Relaxed structures from a DFT study of WCl2 (Cmce)

They can include metastable forms and reference structures, such as a clean host or a free molecule. Learned potentials proposed many of the starting structures, and made any amorphous part.

A crystal (WCl2), relaxed in rev-vdW-DF2:
{"group": "Cmce", "cell": {"a": 14.099, "b": 11.336, "c": 11.351}, "sites": [["Cl", "8d", 0.1989, 0, 0.5], ["Cl", "8f", 0, 0.1433, 0.6436], ["Cl", "16g", 0.1249, 0.0806, 0.206], ["Cl", "16g", 0.1253, 0.2062, 0.9196], ["W", "8d", 0.1316, 0, 0], ["W", "8f", 0, 0.0658, 0.8509], ["W", "8f", 0, 0.1494, 0.0657]]}
